Relaxed structures from a DFT study of these cases:
- the Al-C pair (Al on Ru's site and interstitial C) in Ru (P63/mmc); 96-site supercell
- Al on Ru's site in Ru (P63/mmc); 96-site supercell
- interstitial C in Ru (P63/mmc); 96-site supercell

They can include metastable forms, forms that only their symmetry keeps from distorting, and reference structures, such as a clean host or a free molecule. Many lattices were held, and may come from another functional. Learned potentials proposed many of the starting structures, and made any amorphous part.

A supercell with C in place of Ru (1 C and 95 Ru atoms), relaxed in r2SCAN:
96
Lattice="10.8325 0 0 -5.4162 9.3812 0 0 0 12.8055" pbc="T T T"
C 0 1.564 1.067
Ru 2.717 1.573 1.067
Ru 5.416 1.564 1.067
Ru 8.116 1.573 1.067
Ru -1.367 3.911 1.067
Ru 1.367 3.911 1.067
Ru 4.062 3.909 1.067
Ru 6.77 3.909 1.067
Ru -2.709 6.254 1.067
Ru 0 6.261 1.067
Ru 2.709 6.254 1.067
Ru 5.416 6.254 1.067
Ru -4.066 8.587 1.067
Ru -1.348 8.596 1.067
Ru 1.348 8.596 1.067
Ru 4.066 8.587 1.067
Ru 1.324 0.799 3.155
Ru 4.066 0.78 3.199
Ru 6.766 0.78 3.199
Ru 9.509 0.799 3.155
Ru 0 3.092 3.155
Ru 2.712 3.129 3.199
Ru 5.416 3.127 3.206
Ru 8.12 3.129 3.199
Ru -1.355 5.477 3.199
Ru 1.355 5.477 3.199
Ru 4.063 5.472 3.206
Ru 6.77 5.472 3.206
Ru -2.705 7.815 3.199
Ru 0 7.818 3.207
Ru 2.705 7.815 3.199
Ru 5.416 7.813 3.199
Ru 0 1.564 5.317
Ru 2.702 1.56 5.321
Ru 5.416 1.562 5.339
Ru 8.13 1.56 5.321
Ru -1.348 3.906 5.321
Ru 1.348 3.906 5.321
Ru 4.057 3.906 5.335
Ru 6.775 3.906 5.335
Ru -2.707 6.255 5.339
Ru 0 6.252 5.336
Ru 2.707 6.255 5.339
Ru 5.416 6.26 5.335
Ru -4.062 8.606 5.321
Ru -1.356 8.601 5.336
Ru 1.356 8.601 5.336
Ru 4.062 8.606 5.321
Ru 1.353 0.782 7.47
Ru 4.057 0.785 7.47
Ru 6.775 0.785 7.47
Ru 9.479 0.782 7.47
Ru 0 3.126 7.47
Ru 2.701 3.123 7.47
Ru 5.416 3.128 7.47
Ru 8.131 3.123 7.47
Ru -1.354 5.467 7.47
Ru 1.354 5.467 7.47
Ru 4.063 5.472 7.47
Ru 6.77 5.472 7.47
Ru -2.713 7.82 7.47
Ru 0 7.818 7.47
Ru 2.713 7.82 7.47
Ru 5.416 7.826 7.47
Ru 0 1.564 9.622
Ru 2.702 1.56 9.619
Ru 5.416 1.562 9.601
Ru 8.13 1.56 9.619
Ru -1.348 3.906 9.619
Ru 1.348 3.906 9.619
Ru 4.057 3.906 9.605
Ru 6.775 3.906 9.605
Ru -2.707 6.255 9.601
Ru 0 6.252 9.604
Ru 2.707 6.255 9.601
Ru 5.416 6.26 9.605
Ru -4.062 8.606 9.619
Ru -1.356 8.601 9.604
Ru 1.356 8.601 9.604
Ru 4.062 8.606 9.619
Ru 4.066 0.78 11.741
Ru 6.766 0.78 11.741
Ru 2.712 3.129 11.74
Ru 5.416 3.127 11.733
Ru 8.12 3.129 11.74
Ru -1.355 5.477 11.741
Ru 1.355 5.477 11.741
Ru 4.063 5.472 11.733
Ru 6.77 5.472 11.733
Ru -2.705 7.815 11.741
Ru 0 7.818 11.733
Ru 2.705 7.815 11.741
Ru 5.416 7.813 11.74
Ru 1.324 0.799 11.785
Ru 9.509 0.799 11.785
Ru 0 3.092 11.785

A supercell with C in place of Ru (1 C and 95 Ru atoms), relaxed in r2SCAN:
96
Lattice="10.8325 0 0 -5.4162 9.3812 0 0 0 12.8055" pbc="T T T"
Ru -4.003 8.585 1.026
Ru 4.003 8.585 1.026
Ru 2.739 1.585 1.053
Ru 5.416 1.553 1.068
Ru 8.094 1.585 1.053
Ru -1.345 3.9 1.064
Ru 1.345 3.9 1.064
Ru 4.063 3.912 1.068
Ru 6.77 3.912 1.068
Ru -2.697 6.232 1.068
Ru 2.697 6.232 1.068
Ru 5.416 6.236 1.054
Ru 0 6.259 1.066
Ru -1.362 8.595 1.066
Ru 1.362 8.595 1.066
C 0 0.243 1.941
Ru 1.395 0.817 3.211
Ru 4.051 0.783 3.206
Ru 6.782 0.783 3.206
Ru 9.437 0.817 3.211
Ru 0 3.126 3.201
Ru 2.703 3.121 3.193
Ru 5.416 3.126 3.209
Ru 8.13 3.121 3.193
Ru -1.353 5.471 3.202
Ru 1.353 5.471 3.202
Ru 4.068 5.48 3.201
Ru 6.765 5.48 3.201
Ru -2.688 7.801 3.213
Ru 0 7.824 3.205
Ru 2.688 7.801 3.213
Ru 5.416 7.795 3.198
Ru 0 1.576 5.347
Ru 5.416 1.561 5.339
Ru -1.354 3.908 5.329
Ru 1.354 3.908 5.329
Ru 4.056 3.915 5.334
Ru 6.776 3.915 5.334
Ru -2.707 6.253 5.341
Ru 0 6.256 5.334
Ru 2.708 6.253 5.341
Ru 5.416 6.259 5.346
Ru -4.054 8.601 5.341
Ru -1.353 8.6 5.338
Ru 1.353 8.6 5.338
Ru 4.054 8.601 5.341
Ru 2.721 1.578 5.366
Ru 8.112 1.578 5.366
Ru 1.356 0.784 7.469
Ru 4.065 0.783 7.472
Ru 6.767 0.783 7.472
Ru 9.476 0.784 7.469
Ru 0 3.131 7.476
Ru 2.704 3.131 7.481
Ru 5.416 3.129 7.467
Ru 8.128 3.131 7.481
Ru -1.354 5.47 7.468
Ru 1.354 5.47 7.468
Ru 4.063 5.473 7.47
Ru 6.769 5.473 7.47
Ru -2.707 7.817 7.472
Ru 0 7.819 7.469
Ru 2.707 7.817 7.472
Ru 5.416 7.823 7.469
Ru 0 1.564 9.61
Ru 2.707 1.562 9.615
Ru 5.416 1.565 9.602
Ru 8.125 1.562 9.615
Ru -1.348 3.907 9.61
Ru 1.349 3.907 9.61
Ru 4.061 3.908 9.607
Ru 6.772 3.908 9.607
Ru -2.707 6.25 9.598
Ru 2.707 6.25 9.598
Ru 0 6.253 9.607
Ru 5.416 6.256 9.604
Ru -4.06 8.603 9.607
Ru -1.352 8.6 9.602
Ru 1.352 8.6 9.602
Ru 4.06 8.603 9.607
Ru 1.342 0.808 11.727
Ru 4.067 0.78 11.733
Ru 6.766 0.78 11.733
Ru 9.491 0.808 11.727
Ru 2.705 3.128 11.749
Ru 5.416 3.125 11.738
Ru 8.128 3.128 11.749
Ru -1.352 5.473 11.735
Ru 1.352 5.473 11.735
Ru 4.062 5.468 11.733
Ru 6.771 5.468 11.733
Ru -2.697 7.803 11.722
Ru 0 7.822 11.735
Ru 2.697 7.803 11.722
Ru 5.416 7.82 11.721
Ru 0 3.084 11.751

A supercell with C in place of Ru (1 C and 95 Ru atoms), relaxed in r2SCAN:
96
Lattice="10.8325 0 0 -5.4162 9.3812 0 0 0 12.8055" pbc="T T T"
C 0.888 1.051 1.067
Ru 2.78 1.603 1.067
Ru 5.474 1.557 1.067
Ru 8.125 1.563 1.067
Ru -1.353 3.908 1.067
Ru 1.355 3.914 1.067
Ru 4.062 3.908 1.067
Ru 6.77 3.909 1.067
Ru -2.674 6.208 1.067
Ru 0.002 6.258 1.067
Ru 2.71 6.253 1.067
Ru 5.417 6.255 1.067
Ru -4.061 8.517 1.067
Ru -1.333 8.587 1.067
Ru 1.352 8.596 1.067
Ru 4.058 8.596 1.067
Ru 1.29 0.819 3.118
Ru 4.077 0.785 3.202
Ru 6.768 0.777 3.208
Ru 9.476 0.802 3.203
Ru -0.018 3.119 3.203
Ru 2.707 3.145 3.21
Ru 5.417 3.125 3.207
Ru 8.128 3.125 3.199
Ru -1.351 5.477 3.208
Ru 1.355 5.476 3.205
Ru 4.066 5.47 3.203
Ru 6.773 5.472 3.207
Ru -2.703 7.804 3.202
Ru -0.002 7.819 3.208
Ru 2.705 7.815 3.205
Ru 5.4 7.81 3.21
Ru 0.006 1.56 5.312
Ru 2.701 1.561 5.319
Ru 5.415 1.562 5.339
Ru 8.126 1.558 5.326
Ru -1.349 3.91 5.326
Ru 1.353 3.908 5.337
Ru 4.058 3.91 5.336
Ru 6.773 3.907 5.332
Ru -2.708 6.256 5.339
Ru -0.001 6.255 5.337
Ru 2.709 6.254 5.341
Ru 5.414 6.257 5.336
Ru -4.064 8.607 5.319
Ru -1.357 8.601 5.339
Ru 1.353 8.6 5.337
Ru 4.062 8.6 5.337
Ru 1.353 0.783 7.47
Ru 4.056 0.785 7.47
Ru 6.77 0.786 7.47
Ru 9.481 0.788 7.47
Ru -0.004 3.122 7.47
Ru 2.702 3.121 7.47
Ru 5.417 3.128 7.47
Ru 8.129 3.124 7.47
Ru -1.358 5.471 7.47
Ru 1.353 5.471 7.47
Ru 4.062 5.472 7.47
Ru 6.77 5.471 7.47
Ru -2.714 7.821 7.47
Ru -0.004 7.82 7.47
Ru 2.709 7.819 7.47
Ru 5.419 7.826 7.47
Ru 0.006 1.56 9.627
Ru 2.701 1.561 9.62
Ru 5.415 1.562 9.601
Ru 8.126 1.558 9.614
Ru -1.349 3.91 9.614
Ru 1.353 3.908 9.603
Ru 4.058 3.91 9.603
Ru 6.773 3.907 9.607
Ru -2.708 6.256 9.601
Ru -0.001 6.255 9.603
Ru 2.709 6.254 9.599
Ru 5.414 6.257 9.603
Ru -4.064 8.607 9.62
Ru -1.357 8.601 9.601
Ru 1.353 8.6 9.603
Ru 4.062 8.6 9.603
Ru 4.077 0.785 11.737
Ru 6.768 0.777 11.732
Ru 9.476 0.802 11.737
Ru -0.018 3.119 11.737
Ru 2.707 3.145 11.729
Ru 5.417 3.125 11.733
Ru 8.128 3.125 11.741
Ru -1.351 5.477 11.732
Ru 1.355 5.476 11.735
Ru 4.066 5.47 11.737
Ru 6.773 5.472 11.733
Ru -2.703 7.804 11.737
Ru -0.002 7.819 11.732
Ru 2.705 7.815 11.735
Ru 5.4 7.81 11.729
Ru 1.29 0.819 11.822

A supercell with interstitial C (1 C and 96 Ru atoms), relaxed in r2SCAN:
97
Lattice="10.8325 0 0 -5.4162 9.3812 0 0 0 12.8055" pbc="T T T"
Ru 5.328 1.512 1.027
Ru 8.213 1.512 1.027
Ru -1.324 3.926 1.047
Ru 4.032 3.926 1.047
Ru 6.77 4.011 1.027
Ru 1.354 8.564 1.047
Ru -0.006 1.559 1.066
Ru 2.715 1.559 1.066
Ru 1.354 3.905 1.068
Ru -2.715 6.251 1.066
Ru -0.003 6.256 1.068
Ru 2.711 6.256 1.068
Ru 5.423 6.251 1.066
Ru -4.062 8.599 1.063
Ru -1.355 8.607 1.066
Ru 4.063 8.607 1.066
C 6.77 2.345 2.134
Ru 6.77 0.679 3.242
Ru 1.354 0.785 3.201
Ru 4.032 0.764 3.222
Ru 9.509 0.764 3.222
Ru -0.006 3.132 3.202
Ru 2.715 3.132 3.202
Ru 5.328 3.178 3.242
Ru 8.213 3.178 3.242
Ru -1.353 5.465 3.202
Ru 1.354 5.472 3.205
Ru 4.062 5.465 3.202
Ru 6.77 5.507 3.222
Ru -2.705 7.816 3.201
Ru 0.007 7.821 3.202
Ru 2.701 7.821 3.202
Ru 5.413 7.816 3.201
Ru 0.005 1.562 5.341
Ru 2.703 1.562 5.341
Ru 1.354 3.906 5.338
Ru -2.707 6.259 5.341
Ru -0.002 6.255 5.338
Ru 2.71 6.255 5.338
Ru 5.415 6.259 5.341
Ru -4.062 8.599 5.33
Ru -1.357 8.596 5.341
Ru 4.066 8.596 5.341
Ru 5.409 1.559 5.354
Ru 8.132 1.559 5.354
Ru -1.341 3.916 5.366
Ru 4.049 3.916 5.366
Ru 6.77 3.917 5.354
Ru 1.354 8.584 5.366
Ru 1.354 0.78 7.469
Ru 4.059 0.78 7.47
Ru 6.77 0.78 7.472
Ru 9.482 0.78 7.47
Ru 0.003 3.127 7.474
Ru 2.705 3.127 7.474
Ru 5.414 3.128 7.472
Ru 8.126 3.128 7.472
Ru -1.352 5.475 7.474
Ru 1.354 5.472 7.469
Ru 4.06 5.475 7.474
Ru 6.77 5.476 7.47
Ru -2.71 7.819 7.469
Ru -0.001 7.815 7.474
Ru 2.71 7.815 7.474
Ru 5.418 7.819 7.469
Ru 0.003 1.563 9.6
Ru 2.705 1.563 9.6
Ru 5.414 1.562 9.602
Ru 8.126 1.562 9.602
Ru -1.351 3.911 9.604
Ru 1.354 3.911 9.605
Ru 4.059 3.911 9.604
Ru 6.77 3.911 9.602
Ru -2.707 6.257 9.6
Ru 0.002 6.253 9.605
Ru 2.706 6.253 9.605
Ru 5.415 6.257 9.6
Ru -4.062 8.599 9.605
Ru -1.356 8.597 9.6
Ru 1.354 8.596 9.604
Ru 4.064 8.597 9.6
Ru 1.354 0.784 11.736
Ru 4.049 0.774 11.708
Ru 6.77 0.773 11.72
Ru 9.492 0.774 11.708
Ru 0.005 3.128 11.733
Ru 2.703 3.128 11.733
Ru 5.409 3.131 11.72
Ru 8.132 3.131 11.72
Ru -1.351 5.476 11.733
Ru 1.354 5.472 11.744
Ru 4.059 5.476 11.733
Ru 6.77 5.487 11.708
Ru -2.706 7.816 11.736
Ru -0.001 7.813 11.733
Ru 2.71 7.813 11.733
Ru 5.414 7.816 11.736

A supercell with interstitial C (1 C and 96 Ru atoms), relaxed in r2SCAN:
97
Lattice="10.8325 0 0 -5.4162 9.3812 0 0 0 12.8055" pbc="T T T"
Ru -0.004 1.566 1.062
Ru 2.712 1.566 1.062
Ru 5.422 1.568 1.063
Ru 8.118 1.568 1.063
Ru -1.361 3.912 1.063
Ru 1.354 3.915 1.055
Ru 4.069 3.912 1.063
Ru 6.77 3.909 1.061
Ru -2.708 6.247 1.063
Ru 5.417 6.247 1.063
Ru 0.001 6.254 1.066
Ru 2.708 6.254 1.066
Ru -4.062 8.594 1.062
Ru -1.348 8.596 1.055
Ru 1.354 8.599 1.066
Ru 4.057 8.596 1.055
Ru 1.354 0.782 3.166
Ru 4.09 0.766 3.17
Ru 6.77 0.783 3.197
Ru 9.45 0.766 3.17
Ru 5.421 3.13 3.197
Ru 8.119 3.13 3.197
Ru -0.001 3.159 3.17
Ru 2.709 3.159 3.17
Ru -1.355 5.472 3.197
Ru 1.354 5.472 3.192
Ru 4.063 5.472 3.197
Ru 6.77 5.467 3.197
Ru -2.681 7.801 3.17
Ru -0.001 7.818 3.192
Ru 2.709 7.818 3.192
Ru 5.389 7.801 3.17
Ru -0.146 1.648 5.21
Ru 2.854 1.648 5.21
Ru -4.062 8.431 5.21
Ru 5.428 1.551 5.338
Ru 8.113 1.551 5.338
Ru -1.349 3.925 5.338
Ru 1.354 3.922 5.33
Ru 4.057 3.925 5.338
Ru 6.77 3.909 5.337
Ru -2.691 6.25 5.338
Ru -0.002 6.253 5.337
Ru 2.71 6.253 5.337
Ru 5.399 6.25 5.338
Ru -1.343 8.593 5.33
Ru 1.354 8.602 5.337
Ru 4.051 8.593 5.33
C 1.354 0.782 5.941
Ru 4.076 0.783 7.493
Ru 6.77 0.783 7.475
Ru 9.465 0.783 7.493
Ru -0.007 3.138 7.493
Ru 2.716 3.138 7.493
Ru 5.412 3.124 7.467
Ru 8.129 3.124 7.467
Ru -1.355 5.472 7.475
Ru 1.354 5.467 7.469
Ru 4.063 5.472 7.475
Ru 6.77 5.478 7.467
Ru -2.702 7.806 7.493
Ru -0.005 7.82 7.469
Ru 2.713 7.82 7.469
Ru 5.41 7.806 7.493
Ru 1.354 0.782 7.784
Ru 5.419 1.562 9.607
Ru 8.122 1.562 9.607
Ru -1.354 3.912 9.607
Ru 1.354 3.917 9.615
Ru 4.062 3.912 9.607
Ru 6.77 3.909 9.595
Ru -2.706 6.253 9.607
Ru 0.002 6.255 9.6
Ru 2.706 6.255 9.6
Ru 5.414 6.253 9.607
Ru -1.347 8.595 9.615
Ru 1.354 8.597 9.6
Ru 4.055 8.595 9.615
Ru -0.052 1.594 9.672
Ru 2.76 1.594 9.672
Ru -4.062 8.54 9.672
Ru 1.354 0.782 11.74
Ru 4.075 0.778 11.748
Ru 6.77 0.782 11.739
Ru 9.466 0.778 11.748
Ru -0.003 3.14 11.748
Ru 2.711 3.14 11.748
Ru 5.418 3.128 11.731
Ru 8.122 3.128 11.731
Ru -1.354 5.472 11.739
Ru 1.354 5.476 11.739
Ru 4.062 5.472 11.739
Ru 6.77 5.47 11.731
Ru -2.699 7.808 11.748
Ru 0.003 7.816 11.739
Ru 2.705 7.816 11.739
Ru 5.407 7.808 11.748

A supercell with Al in place of Ru and interstitial C (1 Al, 1 C and 95 Ru atoms), relaxed in r2SCAN:
97
Lattice="10.8325 0 0 -5.4162 9.3812 0 0 0 12.8055" pbc="T T T"
Ru 2.748 1.589 1.086
Ru 5.416 1.552 1.066
Ru 8.084 1.589 1.086
Al 0 1.702 1.143
Ru -1.378 3.932 1.069
Ru 1.378 3.932 1.069
Ru 4.056 3.906 1.067
Ru 6.777 3.906 1.067
Ru 5.416 6.221 1.091
Ru -2.702 6.252 1.065
Ru 0 6.25 1.071
Ru 2.702 6.252 1.065
Ru -3.981 8.551 1.104
Ru -1.365 8.594 1.068
Ru 1.365 8.594 1.068
Ru 3.981 8.551 1.104
Ru 1.36 0.787 3.229
Ru 4.064 0.783 3.209
Ru 6.768 0.783 3.209
Ru 9.472 0.787 3.229
Ru 2.708 3.131 3.203
Ru 5.416 3.125 3.198
Ru 8.125 3.131 3.203
Ru -1.357 5.473 3.209
Ru 1.357 5.473 3.209
Ru 4.059 5.467 3.208
Ru 6.773 5.467 3.208
Ru -2.699 7.811 3.228
Ru 0 7.821 3.203
Ru 2.699 7.811 3.228
Ru 5.416 7.819 3.223
Ru 0 3.151 3.252
Ru 0 1.567 5.321
Ru 2.714 1.57 5.34
Ru 5.416 1.566 5.337
Ru 8.118 1.57 5.34
Ru 4.063 3.907 5.332
Ru 6.77 3.907 5.332
Ru -2.706 6.254 5.342
Ru 0 6.257 5.335
Ru 2.706 6.254 5.342
Ru 5.416 6.255 5.332
Ru -4.062 8.596 5.343
Ru -1.351 8.602 5.339
Ru 1.351 8.602 5.339
Ru 4.062 8.596 5.343
Ru -1.362 3.918 5.352
Ru 1.362 3.918 5.352
Ru 1.354 0.784 7.469
Ru 4.067 0.782 7.468
Ru 6.765 0.782 7.468
Ru 9.478 0.784 7.469
Ru 0 3.134 7.47
Ru 2.707 3.132 7.462
Ru 5.416 3.128 7.472
Ru 8.125 3.132 7.462
Ru -1.354 5.478 7.474
Ru 1.354 5.478 7.474
Ru 4.061 5.469 7.464
Ru 6.772 5.469 7.464
Ru -2.703 7.816 7.47
Ru 0 7.82 7.471
Ru 2.703 7.816 7.47
Ru 5.416 7.821 7.467
Ru 0 1.574 9.591
Ru 2.722 1.577 9.572
Ru 5.416 1.56 9.6
Ru 8.11 1.577 9.572
Ru -1.362 3.913 9.599
Ru 1.362 3.913 9.599
Ru 4.057 3.91 9.603
Ru 6.775 3.91 9.603
Ru 5.416 6.24 9.567
Ru -2.707 6.251 9.595
Ru 0 6.257 9.61
Ru 2.707 6.251 9.595
Ru -4.057 8.595 9.584
Ru -1.349 8.599 9.601
Ru 1.349 8.599 9.601
Ru 4.057 8.595 9.584
Ru 1.433 0.833 11.705
Ru 4.051 0.783 11.734
Ru 6.781 0.783 11.734
Ru 9.399 0.833 11.705
Ru 2.707 3.117 11.737
Ru 5.416 3.125 11.732
Ru 8.125 3.117 11.737
Ru 0 3.152 11.711
Ru -1.358 5.469 11.734
Ru 1.358 5.469 11.734
Ru 4.068 5.473 11.737
Ru 6.765 5.473 11.737
Ru 5.416 7.715 11.705
Ru -2.677 7.798 11.717
Ru 0 7.822 11.738
Ru 2.678 7.798 11.717
C 5.416 9.362 12.791

A supercell with Al in place of Ru and interstitial C (1 Al, 1 C and 95 Ru atoms), relaxed in r2SCAN:
97
Lattice="10.8325 0 0 -5.4162 9.3812 0 0 0 12.8055" pbc="T T T"
Al 0 1.536 1.045
Ru -1.446 3.86 1.031
Ru 1.446 3.86 1.031
Ru -2.74 6.278 1.048
Ru 2.74 6.278 1.048
Ru 0 6.355 1.024
Ru 2.736 1.575 1.065
Ru 5.416 1.56 1.064
Ru 8.097 1.575 1.065
Ru 4.055 3.904 1.066
Ru 6.777 3.904 1.066
Ru 5.416 6.259 1.067
Ru -4.059 8.584 1.069
Ru -1.351 8.598 1.067
Ru 1.351 8.598 1.067
Ru 4.059 8.584 1.069
C 0 4.689 2.127
Ru 1.355 0.781 3.231
Ru 4.06 0.781 3.205
Ru 6.772 0.781 3.205
Ru 9.477 0.781 3.231
Ru 0 3.03 3.234
Ru 2.735 3.108 3.217
Ru 5.416 3.129 3.203
Ru 8.097 3.108 3.217
Ru -1.44 5.522 3.245
Ru 1.44 5.522 3.245
Ru 4.056 5.478 3.204
Ru 6.777 5.478 3.204
Ru -2.71 7.81 3.205
Ru 2.71 7.81 3.205
Ru 5.416 7.817 3.205
Ru 0 7.85 3.221
Ru 2.715 1.563 5.343
Ru 5.416 1.563 5.335
Ru 8.118 1.563 5.343
Ru 4.065 3.905 5.34
Ru 6.768 3.905 5.34
Ru 5.416 6.254 5.337
Ru -4.059 8.594 5.343
Ru -1.355 8.602 5.339
Ru 1.355 8.602 5.339
Ru 4.059 8.594 5.343
Ru 0 1.548 5.352
Ru -1.365 3.903 5.356
Ru 1.365 3.903 5.356
Ru -2.722 6.26 5.368
Ru 0 6.263 5.352
Ru 2.722 6.26 5.368
Ru 1.356 0.779 7.476
Ru 4.066 0.781 7.469
Ru 6.767 0.781 7.469
Ru 9.477 0.779 7.476
Ru 0 3.123 7.468
Ru 2.71 3.122 7.47
Ru 5.416 3.126 7.469
Ru 8.123 3.122 7.47
Ru -1.357 5.475 7.472
Ru 1.357 5.475 7.472
Ru 4.065 5.472 7.474
Ru 6.767 5.472 7.474
Ru -2.708 7.817 7.474
Ru 0 7.82 7.471
Ru 2.708 7.817 7.474
Ru 5.416 7.82 7.471
Ru 0 1.561 9.612
Ru 2.715 1.564 9.594
Ru 5.416 1.565 9.601
Ru 8.117 1.564 9.594
Ru -1.362 3.911 9.596
Ru 1.362 3.911 9.596
Ru 4.062 3.907 9.602
Ru 6.77 3.907 9.602
Ru -2.712 6.257 9.602
Ru 0 6.256 9.603
Ru 2.712 6.257 9.602
Ru 5.416 6.259 9.607
Ru -4.063 8.592 9.602
Ru -1.356 8.601 9.603
Ru 1.356 8.601 9.603
Ru 4.063 8.592 9.602
Ru 1.357 0.78 11.71
Ru 4.06 0.782 11.733
Ru 6.772 0.782 11.733
Ru 9.475 0.78 11.71
Ru 0 3.125 11.691
Ru 2.719 3.117 11.711
Ru 5.416 3.129 11.733
Ru 8.113 3.117 11.711
Ru -1.362 5.475 11.72
Ru 1.362 5.475 11.72
Ru 4.066 5.475 11.732
Ru 6.766 5.475 11.732
Ru -2.714 7.824 11.731
Ru 0 7.831 11.709
Ru 2.714 7.824 11.731
Ru 5.416 7.82 11.744

A supercell with Al in place of Ru and interstitial C (1 Al, 1 C and 95 Ru atoms), relaxed in r2SCAN:
97
Lattice="10.8325 0 0 -5.4162 9.3812 0 0 0 12.8055" pbc="T T T"
Al 0.031 1.582 1.115
Ru 2.727 1.571 1.069
Ru 5.406 1.567 1.093
Ru 8.108 1.586 1.089
Ru -1.369 3.924 1.072
Ru 1.37 3.922 1.069
Ru 4.058 3.906 1.07
Ru 6.774 3.912 1.074
Ru -0.002 6.247 1.072
Ru 2.706 6.244 1.093
Ru -2.706 6.256 1.061
Ru 5.42 6.255 1.074
Ru -4.056 8.579 1.072
Ru -1.361 8.601 1.072
Ru 1.351 8.598 1.083
Ru 4.074 8.574 1.089
Ru 1.361 0.776 3.234
Ru 4.058 0.784 3.206
Ru 6.77 0.785 3.204
Ru 9.477 0.781 3.228
Ru -0.002 3.136 3.234
Ru 2.707 3.126 3.199
Ru 5.414 3.13 3.207
Ru 8.127 3.132 3.201
Ru -1.355 5.473 3.203
Ru 1.354 5.468 3.206
Ru 4.063 5.469 3.207
Ru 6.774 5.475 3.205
Ru -2.709 7.816 3.203
Ru -0.002 7.817 3.2
Ru 2.711 7.816 3.204
Ru 5.422 7.818 3.201
Ru 0.004 1.566 5.319
Ru 2.716 1.568 5.343
Ru 5.413 1.567 5.338
Ru 8.12 1.57 5.34
Ru -1.356 3.917 5.341
Ru 1.362 3.913 5.343
Ru 4.059 3.907 5.335
Ru 6.77 3.912 5.33
Ru 2.709 6.25 5.338
Ru -2.707 6.255 5.341
Ru 0 6.253 5.329
Ru 5.418 6.252 5.33
Ru -4.056 8.594 5.341
Ru -1.355 8.6 5.329
Ru 1.352 8.598 5.333
Ru 4.066 8.593 5.34
Ru 6.76 0.784 7.45
Ru 9.487 0.787 7.448
Ru 8.128 3.142 7.43
Ru -0.011 7.811 7.441
Ru 2.705 7.807 7.45
Ru 5.431 7.813 7.43
Ru 1.358 0.783 7.465
Ru 4.06 0.782 7.465
Ru 0.003 3.13 7.465
Ru 2.706 3.126 7.474
Ru 5.413 3.131 7.465
Ru -1.351 5.474 7.469
Ru 1.353 5.471 7.465
Ru 4.064 5.467 7.465
Ru 6.768 5.471 7.466
Ru -2.705 7.82 7.469
Ru 0.025 1.578 9.597
Ru 2.712 1.561 9.603
Ru 5.385 1.58 9.582
Ru 8.122 1.67 9.554
Ru -1.367 3.906 9.605
Ru 1.354 3.913 9.603
Ru 4.06 3.908 9.604
Ru 6.778 3.907 9.602
Ru 2.707 6.219 9.582
Ru -2.71 6.253 9.596
Ru 0.001 6.264 9.606
Ru 5.419 6.262 9.602
Ru 4.153 8.544 9.554
Ru -4.071 8.59 9.605
Ru -1.345 8.595 9.606
Ru 1.271 8.552 9.566
C 8.16 0.02 10.665
Ru 1.348 0.778 11.715
Ru 4.064 0.787 11.738
Ru -0.007 3.124 11.715
Ru 2.707 3.126 11.742
Ru 5.414 3.12 11.737
Ru -1.353 5.471 11.735
Ru 1.36 5.471 11.738
Ru 4.055 5.474 11.737
Ru 6.767 5.47 11.738
Ru -2.709 7.819 11.735
Ru 6.688 0.83 11.772
Ru 9.547 0.821 11.81
Ru 8.123 3.163 11.759
Ru 2.709 7.722 11.772
Ru -0.027 7.802 11.756
Ru 5.447 7.799 11.759
